Relaxed structures: I4/mcm CuAl2(110) on C2/m NbAs2(001)

4 cells of CuAl2(110) on 5 of NbAs2(001), with [001] along [100]; the film is strained by +0.5% and −2.3% in the plane and +0.8% along its normal. The learned potential PET-MAD placed the film on the substrate, for up to three pairs of terminations. DFT then relaxed up to 6 Å on each side of the interface, with the rest of the substrate held and the rest of the film rigid, and the same atoms of each slab alone.

The interface (48 Al, 40 As, 24 Cu and 20 Nb atoms), relaxed in r2SCAN+rVV10:
132
Lattice="0 9.3619 0 -8.5113 4.6809 0 0 0 38.4" pbc="T T F"
As -6.808 5.404 6.772
As -3.403 5.404 6.772
As -8.51 10.085 6.772
As -5.106 10.085 6.772
As -1.701 10.085 6.772
As -3.403 2.425 7.229
As -8.51 7.106 7.229
As -5.106 7.106 7.229
As -1.701 7.106 7.229
As -6.808 11.787 7.229
Nb -1.703 1.637 9.253
Nb -6.81 6.318 9.253
Nb -3.406 6.318 9.253
Nb -0.001 6.318 9.253
Nb -5.108 10.999 9.253
As -5.105 4.31 9.766
As -1.7 4.31 9.766
As -6.807 8.991 9.766
As -3.402 8.991 9.766
As -8.509 13.672 9.766
As -3.407 2.135 11.325
As -0.003 2.135 11.325
As -5.11 6.816 11.325
As -1.705 6.815 11.325
As -6.812 11.496 11.325
Nb -6.809 4.796 11.882
Nb -3.405 4.796 11.882
Nb 0 4.796 11.882
Nb -5.107 9.477 11.882
Nb -1.702 9.477 11.882
As -5.107 3.963 13.755
As -1.702 3.963 13.755
As -6.809 8.644 13.755
As -3.405 8.644 13.755
As 0 8.644 13.755
As -1.704 1.538 14.136
As -6.81 6.224 14.132
As -3.402 6.22 14.136
As -0.003 6.207 14.146
As -5.102 10.888 14.148
Nb -0.002 0.707 16.021
Nb -5.102 5.386 16.019
Nb -1.711 5.374 16.03
Nb -6.808 10.04 16.033
Nb -3.386 10.056 16.033
As -6.808 12.722 16.488
As -3.393 3.377 16.58
As -1.712 8.06 16.585
As -0.01 3.362 16.674
As -5.098 8.044 16.675
As -1.649 1.278 18.145
As -6.808 5.912 18.119
As -3.458 5.958 18.137
As -8.508 10.594 18.112
As -5.107 10.594 18.113
Nb -5.153 3.871 18.519
Nb -8.463 13.226 18.523
Nb -1.804 3.989 18.661
Nb -6.812 8.52 18.695
Nb -3.309 8.664 18.662
Al -3.71 2.851 20.559
Al -1.399 7.511 20.559
Al -8.247 9.824 20.586
Al -5.36 9.814 20.579
Al -0.962 2.728 20.723
Al -4.144 7.407 20.725
Al -5.441 5.136 20.786
Al -8.136 5.154 20.777
Al -6.798 12.188 21.298
Al -2.423 5.09 21.601
Al -6.812 7.529 21.588
Al -2.678 9.77 21.574
Cu -0.415 6.334 22.634
Cu -4.696 11.015 22.627
Cu -0.423 1.629 22.804
Cu -4.583 3.972 22.8
Cu -0.358 3.983 22.829
Cu -4.686 6.313 22.804
Cu -4.743 8.664 22.833
Cu -0.504 8.651 22.784
Al -2.528 2.802 23.447
Al -6.802 5.035 23.389
Al -2.573 7.492 23.435
Al -6.807 9.891 23.462
Al -1.194 5.151 24.841
Al -3.909 9.858 24.839
Al -8.155 12.186 24.838
Al -5.447 12.154 24.834
Al -3.869 5.168 24.89
Al -8.135 7.506 24.892
Al -5.492 7.476 24.888
Al -1.243 9.834 24.885
Al -2.556 2.817 26.172
Al -6.811 5.158 26.172
Al -2.556 7.498 26.172
Al -6.811 9.839 26.172
Cu -0.429 1.649 26.961
Cu -4.685 3.989 26.961
Cu -0.43 3.989 26.961
Cu -4.685 6.329 26.961
Cu -0.429 6.33 26.961
Cu -4.685 8.67 26.961
Cu -0.43 8.669 26.961
Cu -4.685 11.01 26.961
Al -2.555 5.159 27.727
Al -6.81 7.499 27.727
Al -2.555 9.84 27.727
Al -6.81 12.18 27.727
Al -3.912 2.814 29.066
Al -1.203 2.814 29.065
Al -8.168 5.155 29.066
Al -5.459 5.155 29.065
Al -3.912 7.495 29.066
Al -1.203 7.495 29.065
Al -8.168 9.836 29.066
Al -5.459 9.836 29.065
Al -2.554 5.153 30.438
Al -6.81 7.493 30.438
Al -2.554 9.834 30.438
Al -6.81 12.174 30.438
Cu -0.427 1.642 31.176
Cu -4.683 3.982 31.176
Cu -0.427 3.982 31.175
Cu -4.683 6.322 31.175
Cu -0.427 6.323 31.176
Cu -4.683 8.663 31.176
Cu -0.427 8.663 31.175
Cu -4.683 11.003 31.175
Al -2.554 2.812 31.66
Al -6.81 5.152 31.66
Al -2.554 7.493 31.66
Al -6.81 9.833 31.66

The strained slab of I4/mcm CuAl2(110) alone (48 Al and 24 Cu atoms), relaxed in r2SCAN+rVV10:
72
Lattice="0 9.3619 0 -8.5113 4.6809 0 0 0 25.6" pbc="T T F"
Al -3.927 2.848 7.255
Al -1.177 2.826 7.254
Al -8.182 5.189 7.255
Al -5.432 5.166 7.254
Al -3.927 7.528 7.255
Al -1.177 7.507 7.254
Al -5.432 9.848 7.254
Al -8.183 9.87 7.255
Al -2.552 5.178 8.496
Al -6.808 7.518 8.496
Al -2.552 9.859 8.494
Al -6.808 12.199 8.496
Cu -0.424 1.667 9.427
Cu -4.68 4.008 9.427
Cu -0.425 4.008 9.419
Cu -4.68 6.348 9.42
Cu -0.424 6.348 9.427
Cu -4.68 8.689 9.427
Cu -0.426 8.689 9.42
Cu -4.681 11.029 9.42
Al -2.553 2.837 10.12
Al -6.808 5.178 10.12
Al -2.553 7.518 10.12
Al -6.808 9.858 10.121
Al -3.888 5.184 11.529
Al -1.214 5.176 11.529
Al -8.144 7.525 11.529
Al -5.47 7.516 11.529
Al -3.888 9.865 11.529
Al -1.214 9.857 11.53
Al -8.144 12.206 11.529
Al -5.47 12.197 11.53
Al -2.55 2.841 12.847
Al -6.806 5.181 12.847
Al -2.55 7.522 12.847
Al -6.806 9.862 12.847
Cu -0.423 1.672 13.636
Cu -4.679 4.012 13.636
Cu -0.424 4.012 13.636
Cu -4.679 6.353 13.636
Cu -0.423 6.353 13.636
Cu -4.679 8.693 13.636
Cu -0.424 8.693 13.636
Cu -4.679 11.033 13.636
Al -2.549 5.182 14.402
Al -6.805 7.523 14.402
Al -2.549 9.863 14.402
Al -6.805 12.204 14.402
Al -3.907 2.838 15.742
Al -1.198 2.838 15.74
Al -8.162 5.178 15.742
Al -5.453 5.178 15.74
Al -3.907 7.519 15.742
Al -1.198 7.519 15.74
Al -8.162 9.859 15.742
Al -5.453 9.859 15.74
Al -2.548 5.176 17.113
Al -6.804 7.516 17.113
Al -2.548 9.857 17.113
Al -6.804 12.197 17.113
Cu -0.421 4.005 17.85
Cu -4.677 6.346 17.85
Cu -0.421 8.686 17.85
Cu -4.677 11.027 17.85
Cu -0.421 1.665 17.851
Cu -4.677 4.006 17.851
Cu -0.421 6.346 17.851
Cu -4.677 8.687 17.851
Al -2.548 2.835 18.335
Al -6.804 5.176 18.335
Al -2.548 7.516 18.335
Al -6.804 9.856 18.335

The interface (48 Al, 40 As, 24 Cu and 20 Nb atoms), relaxed in r2SCAN+rVV10:
132
Lattice="0 9.3619 0 -8.5113 4.6809 0 0 0 38.4" pbc="T T F"
As -6.808 5.404 6.767
As -3.403 5.404 6.767
As -8.51 10.085 6.767
As -5.106 10.085 6.767
As -1.701 10.085 6.767
As -3.403 2.425 7.224
As -8.51 7.106 7.224
As -5.106 7.106 7.224
As -1.701 7.106 7.224
As -6.808 11.787 7.224
Nb -1.703 1.637 9.248
Nb -6.81 6.318 9.248
Nb -3.406 6.318 9.248
Nb -0.001 6.318 9.248
Nb -5.108 10.999 9.248
As -5.105 4.31 9.761
As -1.7 4.31 9.761
As -6.807 8.991 9.761
As -3.402 8.991 9.761
As -8.509 13.672 9.761
As -3.407 2.135 11.319
As -0.003 2.135 11.319
As -5.11 6.816 11.319
As -1.705 6.815 11.319
As -6.812 11.496 11.319
Nb -6.809 4.796 11.877
Nb -3.405 4.796 11.877
Nb 0 4.796 11.877
Nb -5.107 9.477 11.877
Nb -1.702 9.477 11.877
As -5.107 3.963 13.749
As -1.702 3.963 13.749
As -6.809 8.644 13.749
As -3.405 8.644 13.749
As 0 8.644 13.749
As -1.706 1.535 14.128
As -6.804 6.21 14.146
As -3.403 6.197 14.145
As -0.001 6.21 14.144
As -5.099 10.898 14.13
Nb -0.01 0.676 16.01
Nb -5.116 5.349 16.041
Nb -1.686 5.346 16.042
Nb -6.792 10.042 16.009
Nb -3.396 10.039 16.015
As -0.02 3.339 16.628
As -3.403 3.365 16.631
As -5.016 8.03 16.57
As -1.783 8.028 16.567
As -6.781 12.701 16.627
As -3.4 5.895 18.031
As -1.702 1.259 18.077
As -5.098 10.625 18.083
As -6.86 5.838 18.175
As -8.453 10.517 18.187
Nb -6.669 8.487 18.474
Nb -0.131 8.482 18.477
Nb -5.094 3.914 18.731
Nb -1.71 3.905 18.729
Nb -3.394 8.68 18.786
Al -3.396 1.99 20.075
Al -3.407 6.468 20.436
Cu -1.211 0.718 20.714
Al -7.49 4.293 20.712
Al -7.822 8.983 20.706
Cu -5.589 10.085 20.687
Cu -1.294 7.749 20.916
Cu -5.505 7.751 20.912
Cu -1.288 3.009 21.184
Cu -5.453 5.402 21.181
Cu -1.352 5.403 21.17
Cu -5.506 12.372 21.19
Al -3.398 4.16 21.74
Al -3.4 9.013 21.667
Al -7.609 6.602 21.899
Al -7.697 11.277 21.911
Al -2.024 1.784 23.139
Al -6.263 8.869 23.131
Al -0.533 8.859 23.145
Al -4.759 11.175 23.147
Al -6.332 4.176 23.242
Al -0.482 4.18 23.238
Al -4.761 6.587 23.184
Al -2.046 6.567 23.185
Al -3.405 8.839 24.408
Al -3.402 4.159 24.483
Al -7.658 6.5 24.541
Al -7.668 11.177 24.552
Cu -1.29 2.981 25.302
Cu -5.514 5.335 25.297
Cu -1.291 5.33 25.296
Cu -5.528 7.677 25.301
Cu -1.294 7.674 25.307
Cu -5.516 10.009 25.273
Cu -1.288 10.007 25.27
Cu -5.525 12.347 25.298
Al -3.406 6.498 26.071
Al -7.662 8.839 26.071
Al -3.406 11.179 26.071
Al -7.662 13.52 26.071
Al -0.488 1.815 27.393
Al -4.744 4.155 27.393
Al -2.069 4.156 27.392
Al -6.325 6.496 27.392
Al -0.488 6.496 27.393
Al -4.744 8.836 27.393
Al -2.069 8.837 27.392
Al -6.325 11.177 27.392
Al -3.409 6.492 28.791
Al -7.665 8.832 28.791
Al -3.409 11.173 28.791
Al -7.665 13.513 28.791
Cu -1.283 2.984 29.497
Cu -5.538 5.324 29.497
Cu -1.28 5.325 29.495
Cu -5.535 7.666 29.495
Cu -1.283 7.665 29.497
Cu -5.538 10.005 29.497
Cu -1.28 10.006 29.495
Cu -5.535 12.347 29.495
Al -3.408 4.154 30.447
Al -7.663 6.495 30.447
Al -3.408 8.835 30.447
Al -7.663 11.175 30.447
Al -0.528 4.154 31.649
Al -4.784 6.495 31.649
Al -0.528 8.835 31.649
Al -4.784 11.175 31.649
Al -2.036 1.81 31.653
Al -6.292 4.151 31.653
Al -2.036 6.491 31.653
Al -6.292 8.832 31.653

The strained slab of I4/mcm CuAl2(110) alone (48 Al and 24 Cu atoms), relaxed in r2SCAN+rVV10:
72
Lattice="0 9.3619 0 -8.5113 4.6809 0 0 0 25.6" pbc="T T F"
Al -3.398 6.478 7.205
Al -7.653 8.819 7.205
Al -3.398 11.159 7.205
Al -7.653 13.5 7.205
Cu -1.27 2.968 7.739
Cu -5.525 5.308 7.74
Cu -1.27 5.308 7.737
Cu -5.526 7.648 7.737
Cu -1.27 7.649 7.739
Cu -5.525 9.989 7.74
Cu -1.27 9.989 7.737
Cu -5.526 12.329 7.737
Al -3.398 4.138 8.487
Al -7.653 6.479 8.486
Al -3.398 8.819 8.486
Al -7.653 11.159 8.486
Al -2.042 1.792 9.851
Al -6.298 4.132 9.851
Al -0.497 4.146 9.851
Al -4.753 6.487 9.851
Al -2.042 6.473 9.851
Al -6.297 8.813 9.851
Al -0.497 8.827 9.851
Al -4.753 11.168 9.851
Al -3.398 4.14 11.177
Al -7.654 6.481 11.177
Al -3.398 8.821 11.177
Al -7.654 11.162 11.177
Cu -1.27 2.97 11.969
Cu -5.526 5.311 11.969
Cu -1.271 5.311 11.968
Cu -5.526 7.651 11.968
Cu -1.27 7.651 11.969
Cu -5.526 9.991 11.969
Cu -1.271 9.992 11.968
Cu -5.527 12.332 11.968
Al -3.399 6.482 12.752
Al -7.654 8.823 12.752
Al -3.399 11.163 12.752
Al -7.654 13.503 12.752
Al -0.48 1.799 14.073
Al -4.736 4.139 14.073
Al -2.062 4.14 14.073
Al -6.317 6.48 14.073
Al -0.48 6.48 14.073
Al -4.736 8.82 14.073
Al -2.062 8.821 14.073
Al -6.317 11.161 14.073
Al -3.401 6.476 15.471
Al -7.657 8.816 15.471
Al -3.401 11.157 15.471
Al -7.657 13.497 15.471
Cu -1.275 2.967 16.178
Cu -5.531 5.308 16.178
Cu -1.272 5.309 16.176
Cu -5.527 7.649 16.176
Cu -1.275 7.648 16.178
Cu -5.531 9.989 16.178
Cu -1.272 9.99 16.176
Cu -5.527 12.33 16.176
Al -3.4 4.138 17.127
Al -7.656 6.478 17.127
Al -3.4 8.819 17.127
Al -7.656 11.159 17.127
Al -2.028 1.794 18.333
Al -6.284 4.134 18.333
Al -0.52 4.138 18.33
Al -4.776 6.478 18.33
Al -2.028 6.475 18.333
Al -6.284 8.815 18.333
Al -0.52 8.819 18.33
Al -4.776 11.159 18.33

The interface (48 Al, 40 As, 24 Cu and 20 Nb atoms), relaxed in r2SCAN+rVV10:
132
Lattice="0 9.3619 0 -8.5113 4.6809 0 0 0 38.4" pbc="T T F"
As -3.404 3.138 6.645
As 0.001 3.138 6.645
As -5.106 7.819 6.645
As -1.702 7.819 6.645
As -6.808 12.5 6.645
Nb -1.701 1.639 8.036
Nb -6.808 6.32 8.036
Nb -3.404 6.32 8.036
Nb -8.51 11.001 8.036
Nb -5.106 11.001 8.036
As -5.103 4.295 8.59
As -1.699 4.295 8.59
As -6.806 8.976 8.59
As -3.401 8.976 8.59
As -8.508 13.657 8.59
As -3.404 2.13 10.134
As 0 2.13 10.134
As -5.107 6.811 10.134
As -1.702 6.811 10.134
As -6.809 11.492 10.134
Nb -6.808 4.801 10.727
Nb -3.404 4.801 10.727
Nb -8.51 9.482 10.727
Nb -5.106 9.482 10.727
Nb -1.701 9.482 10.727
As -5.107 3.963 12.591
As -1.702 3.963 12.591
As -6.809 8.644 12.591
As -3.405 8.644 12.591
As 0 8.644 12.591
As -1.702 1.551 12.979
As -6.809 6.232 12.979
As -3.405 6.232 12.979
As 0 6.232 12.979
As -5.107 10.912 12.979
Nb -1.663 5.388 14.85
Nb -3.439 10.069 14.849
Nb -8.497 5.381 14.866
Nb -5.112 5.378 14.867
Nb -6.807 10.073 14.881
As -8.473 8.062 15.439
As -5.14 8.062 15.442
As -3.411 3.374 15.485
As -1.686 8.056 15.479
As -6.805 12.748 15.503
As -1.717 1.311 16.853
As -6.806 5.94 16.881
As -3.386 5.993 16.852
As -8.507 10.647 16.97
As -5.11 10.647 16.966
Nb -1.692 3.967 17.439
Nb -3.406 8.649 17.436
Nb -5.08 3.976 17.574
Nb -6.81 8.606 17.553
Nb -0.019 8.659 17.562
As -0.052 2.728 19.091
As -5.053 7.419 19.093
As -1.941 8.968 19.545
As -6.811 12.802 19.519
As -3.17 4.29 19.552
Al -0.686 7.019 20.4
Al -4.432 11.695 20.405
Al -8.262 5.305 20.568
Al -5.359 5.313 20.568
Al -8.113 9.391 20.637
Al -5.524 9.387 20.652
Al -1.694 2.693 20.966
Al -3.425 7.4 20.972
Al -6.815 12.022 22.042
Al -2.579 5.065 22.085
Al -2.549 9.746 22.124
Al -6.816 7.305 22.156
Cu -4.731 3.831 22.699
Cu -0.411 6.174 22.749
Cu -0.387 8.512 22.704
Cu -0.424 1.479 22.839
Cu -0.49 3.829 22.816
Cu -4.684 6.16 22.832
Cu -4.648 8.511 22.833
Cu -4.718 10.855 22.764
Al -2.627 2.707 23.635
Al -6.811 4.95 23.618
Al -2.493 7.381 23.635
Al -6.827 9.682 23.557
Al -3.921 5.021 24.914
Al -1.225 5.027 24.933
Al -8.156 7.38 24.924
Al -5.479 7.365 24.931
Al -3.887 9.723 24.931
Al -1.203 9.698 24.916
Al -8.164 12.062 24.921
Al -5.465 12.059 24.922
Al -2.557 2.71 26.253
Al -6.813 5.051 26.253
Al -2.557 7.391 26.253
Al -6.813 9.732 26.253
Cu -0.43 1.541 27.041
Cu -4.686 3.882 27.041
Cu -0.431 3.881 27.041
Cu -4.687 6.222 27.041
Cu -0.43 6.222 27.041
Cu -4.686 8.563 27.041
Cu -0.431 8.562 27.041
Cu -4.687 10.903 27.041
Al -2.556 5.052 27.808
Al -6.812 7.392 27.808
Al -2.556 9.732 27.808
Al -6.812 12.073 27.808
Al -3.914 2.707 29.147
Al -1.205 2.707 29.145
Al -8.169 5.047 29.147
Al -5.46 5.047 29.145
Al -3.914 7.388 29.147
Al -1.205 7.388 29.145
Al -8.169 9.728 29.147
Al -5.46 9.728 29.145
Al -2.555 5.045 30.519
Al -6.811 7.386 30.519
Al -2.555 9.726 30.519
Al -6.811 12.067 30.519
Cu -0.428 1.535 31.257
Cu -4.684 3.875 31.257
Cu -0.428 3.875 31.255
Cu -4.684 6.215 31.255
Cu -0.428 6.215 31.257
Cu -4.684 8.556 31.257
Cu -0.428 8.555 31.255
Cu -4.684 10.896 31.255
Al -2.555 2.704 31.74
Al -6.811 5.045 31.74
Al -2.555 7.385 31.74
Al -6.811 9.726 31.74
